Relaxed crystal structures

BiTiO3Cl (C2/m), relaxed in r2SCAN+rVV10:
{"group": "C2/m", "cell": {"a": 9.602, "b": 3.854, "c": 10.803, "beta": 108.17}, "sites": [["Bi", "4i", 0.2302, 0, 0.2091], ["Ti", "4i", 0.3769, 0, 0.5621], ["O", "4i", 0.164, 0, 0.4441], ["O", "4i", 0.3355, 0, 0.7208], ["O", "4i", 0.4181, 0, 0.3848], ["Cl", "4i", 0.1004, 0, 0.8907]]}

BiIO6 (R3), relaxed in r2SCAN+rVV10:
{"group": "R3", "cell": {"a": 5.358, "c": 14.093}, "sites": [["Bi", "3a", 0, 0, 0], ["I", "3a", 0, 0, 0.6662], ["O", "9b", 0.3643, 0.0595, 0.078], ["O", "9b", 0.3648, 0.3096, 0.9223]]}

BiIO6 (R-3), relaxed in r2SCAN+rVV10:
{"group": "R-3", "cell": {"a": 5.013, "c": 13.556}, "sites": [["Bi", "3a", 0, 0, 0], ["I", "3b", 0, 0, 0.5], ["O", "18f", 0.3339, 0.3585, 0.0881]]}

BiCdSbO6 (P312), relaxed in r2SCAN+rVV10:
{"group": "P312", "cell": {"a": 5.392, "c": 4.751}, "sites": [["Cd", "1a", 0, 0, 0], ["Bi", "1d", "1/3", "2/3", 0.5], ["Sb", "1f", "2/3", "1/3", 0.5], ["O", "6l", 0.3684, 0.0148, 0.2681]]}

LiBiO3 (C2/m), relaxed in r2SCAN+rVV10:
{"group": "C2/m", "cell": {"a": 5.571, "b": 9.507, "c": 5.201, "beta": 113.92}, "sites": [["Bi", "4g", 0, 0.3309, 0], ["Li", "4i", 0.1443, 0, 0.3437], ["O", "4i", 0.7323, 0, 0.2461], ["O", "8j", 0.2658, 0.1741, 0.2314]]}

NaBiTeO6 (P312), relaxed in r2SCAN+rVV10:
{"group": "P312", "cell": {"a": 5.364, "c": 4.989}, "sites": [["Na", "1a", 0, 0, 0], ["Bi", "1d", "1/3", "2/3", 0.5], ["Te", "1f", "2/3", "1/3", 0.5], ["O", "6l", 0.3825, 0.0234, 0.2787]]}
